Relaxed point defects in Te2La6O6Se3Zn2 (Imm2)

Each is one defect in a periodic cell, named by the atoms that it adds and removes. Nearby atoms may have rearranged, and its site needn't be the most stable one. Unless it was free, the lattice is the bulk crystal's, which may come from another functional.

As in place of one Se atom (AsLa36O36Se17Te12Zn12, charge -1), relaxed in r2SCAN:
114
Lattice="4.0775 8.2202 0 8.1551 -8.2202 0 2.0388 -2.055 -24.6893" pbc="T T T"
La 8.16 -8.222 -22.568
La 8.159 -4.108 -22.572
La 12.236 -4.11 -22.564
La 4.077 -0.002 -22.563
La 8.154 -0.002 -22.574
La 8.151 4.11 -22.567
O 10.195 -8.221 -21.35
O 8.16 -6.164 -21.403
O 6.118 -4.111 -21.374
O 10.195 -4.112 -21.364
O 4.072 -2.057 -21.394
O 8.156 -2.055 -21.397
O 12.239 -2.055 -21.395
O 6.118 0.001 -21.363
O 10.194 0 -21.373
O 4.078 2.055 -21.397
O 8.152 2.053 -21.4
O 6.116 4.111 -21.348
La 6.118 -6.165 -20.151
La 10.196 -6.164 -20.129
La 2.038 -2.054 -20.118
La 6.109 -2.058 -20.144
La 10.202 -2.054 -20.143
La 6.114 2.055 -20.129
Se 8.139 -8.187 -18.464
Se 8.15 -4.101 -18.462
Se 12.219 -4.122 -18.464
Se 4.09 0.013 -18.467
Se 8.158 -0.003 -18.462
Se 8.167 4.082 -18.463
Zn 6.109 -4.109 -16.992
Zn 10.197 -4.105 -16.988
Zn 6.11 0 -16.99
Zn 10.199 0 -16.992
Zn 2.043 -0.129 -16.899
Zn 6.113 4.239 -16.89
Se 6.115 -6.165 -15.557
Se 10.197 -6.137 -15.568
Se 6.148 -2.062 -15.557
Se 10.161 -2.044 -15.553
Se 6.11 2.029 -15.565
As 2.038 -2.051 -15.438
La 4.058 -4.082 -13.825
La 8.162 -4.114 -13.811
La 4.065 -0.022 -13.821
La 8.149 0.001 -13.809
La 12.252 -0.032 -13.821
La 4.091 4.132 -13.822
O 8.158 -6.165 -12.599
O 6.119 -4.111 -12.594
O 10.192 -4.103 -12.583
O 4.094 -2.059 -12.558
O 8.155 -2.057 -12.593
O 12.219 -2.055 -12.555
O 2.04 0.005 -12.56
O 6.118 -0.011 -12.584
O 10.191 -0.002 -12.592
O 4.078 2.054 -12.596
O 8.151 2.054 -12.6
O 6.116 4.101 -12.562
La 10.198 -6.161 -11.386
La 2.042 -2.059 -11.38
La 6.123 -2.061 -11.373
La 10.188 -2.052 -11.374
La 6.112 2.044 -11.386
La 10.193 2.053 -11.396
Se 8.155 -8.218 -9.621
Se 8.156 -4.119 -9.621
Se 4.079 -0.003 -9.618
Se 8.157 -0.005 -9.621
Se 4.078 4.1 -9.619
Se 8.158 4.098 -9.623
Zn 6.114 -4.111 -8.157
Zn 10.195 -4.11 -8.155
Zn 2.037 0.001 -8.156
Zn 6.115 0 -8.156
Zn 10.195 0.002 -8.156
Zn 6.118 4.11 -8.157
Te 6.122 -2.056 -6.492
Te 10.189 -2.055 -6.491
Te 2.04 2.054 -6.491
Te 6.118 2.054 -6.492
Te 10.193 2.054 -6.489
Te 6.113 6.164 -6.493
La 8.158 -8.221 -4.532
La 4.078 -4.109 -4.53
La 8.155 -4.11 -4.53
La 4.078 -0.001 -4.532
La 8.156 0.001 -4.529
La 4.078 4.11 -4.53
O 8.156 -6.166 -3.314
O 6.117 -4.111 -3.322
O 10.194 -4.11 -3.324
O 4.078 -2.054 -3.312
O 8.156 -2.055 -3.313
O 2.04 0 -3.323
O 6.116 0.001 -3.323
O 10.196 0 -3.325
O 4.078 2.055 -3.314
O 8.156 2.056 -3.312
O 6.117 4.111 -3.323
O 4.079 6.165 -3.314
La 6.118 -6.166 -2.099
La 2.039 -2.055 -2.097
La 6.117 -2.055 -2.1
La 10.195 -2.055 -2.098
La 2.039 2.056 -2.098
La 6.116 2.057 -2.1
Te 4.083 -4.108 -0.008
Te 8.157 -4.108 -0.003
Te 0.001 0.004 -0.001
Te 4.086 0.001 -0.012
Te 8.153 0.001 -0.009
Te 4.079 4.112 -0.001

As in place of one Se atom (AsLa36O36Se17Te12Zn12, atomic moments summing to 0.5 μB), relaxed in r2SCAN:
114
Lattice="4.0775 8.2202 0 8.1551 -8.2202 0 2.0388 -2.055 -24.6893" pbc="T T T"
La 8.16 -8.22 -22.594
La 4.078 -4.105 -22.594
La 8.16 -4.104 -22.597
La 12.237 -4.105 -22.593
La 4.08 0 -22.594
La 8.156 -0.001 -22.598
O 10.197 -8.22 -21.37
O 8.159 -6.16 -21.417
O 6.12 -4.106 -21.379
O 10.196 -4.106 -21.374
O 4.078 -2.053 -21.403
O 8.158 -2.052 -21.406
O 12.236 -2.051 -21.404
O 6.12 0 -21.375
O 10.195 0 -21.379
O 4.08 2.057 -21.419
O 8.156 2.055 -21.417
O 6.118 4.116 -21.368
La 6.119 -6.163 -20.181
La 10.197 -6.162 -20.171
La 2.04 -2.051 -20.159
La 6.12 -2.054 -20.17
La 10.196 -2.052 -20.169
La 6.118 2.056 -20.172
Se 8.141 -8.186 -18.468
Se 12.22 -4.132 -18.472
Se 4.092 0.024 -18.471
Se 8.167 4.081 -18.473
Se 8.153 -4.099 -18.438
Se 8.155 -0.004 -18.44
Zn 10.194 -8.216 -16.995
Zn 6.104 -4.126 -16.996
Zn 10.203 -4.116 -16.991
Zn 6.106 0.015 -16.991
Zn 10.202 0.027 -16.996
Zn 6.115 4.113 -16.997
As 2.041 -2.052 -15.649
Se 6.041 -2.06 -15.559
Se 10.268 -2.041 -15.558
Se 6.113 -6.16 -15.53
Se 10.201 -6.136 -15.534
Se 6.108 2.036 -15.535
La 8.161 -8.199 -13.768
La 8.158 -4.116 -13.784
La 4.073 0.02 -13.765
La 8.151 0.009 -13.784
La 4.082 4.092 -13.765
La 8.148 4.092 -13.767
O 8.156 -6.153 -12.563
O 6.116 -4.116 -12.569
O 10.193 -4.11 -12.565
O 4.075 -2.056 -12.578
O 8.155 -2.054 -12.594
O 12.235 -2.052 -12.579
O 2.037 0.014 -12.551
O 6.117 0.002 -12.564
O 10.194 0.007 -12.569
O 8.155 2.046 -12.563
O 4.078 2.056 -12.552
O 6.117 4.097 -12.55
La 6.115 -2.057 -11.355
La 10.194 -2.051 -11.355
La 6.117 -6.165 -11.333
La 10.191 -6.158 -11.324
La 2.038 -2.054 -11.347
La 6.119 2.048 -11.323
Se 4.079 -4.111 -9.63
Se 8.155 -4.102 -9.63
Se 4.079 -0.008 -9.627
Se 8.157 -0.014 -9.63
Se 12.233 -0.006 -9.631
Se 4.077 4.11 -9.628
Zn 6.114 -4.108 -8.148
Zn 10.192 -4.107 -8.148
Zn 2.037 0.002 -8.148
Zn 6.115 0 -8.148
Zn 10.194 0.004 -8.148
Zn 6.115 4.115 -8.148
Te 6.114 -6.162 -6.504
Te 2.037 -2.052 -6.505
Te 6.12 -2.054 -6.504
Te 10.19 -2.053 -6.506
Te 2.039 2.057 -6.506
Te 6.111 2.057 -6.508
La 8.157 -8.219 -4.53
La 4.078 -4.11 -4.531
La 8.156 -4.112 -4.53
La 4.078 0.001 -4.531
La 8.157 0.002 -4.53
La 4.079 4.11 -4.531
O 8.157 -6.165 -3.315
O 6.117 -4.11 -3.327
O 10.195 -4.11 -3.328
O 4.079 -2.054 -3.317
O 8.157 -2.055 -3.318
O 2.04 0.001 -3.325
O 6.117 0 -3.328
O 10.196 0 -3.325
O 4.079 2.056 -3.317
O 8.156 2.056 -3.315
O 6.118 4.11 -3.326
O 4.079 6.166 -3.316
La 6.118 -6.164 -2.103
La 2.04 -2.055 -2.103
La 6.118 -2.054 -2.104
La 10.194 -2.056 -2.103
La 2.04 2.057 -2.103
La 6.117 2.055 -2.105
Te 4.082 -4.109 -0.023
Te 8.159 -4.108 -0.021
Te 0.005 0.004 -0.025
Te 4.078 0.005 -0.027
Te 8.163 0.008 -0.026
Te 4.082 4.114 -0.024
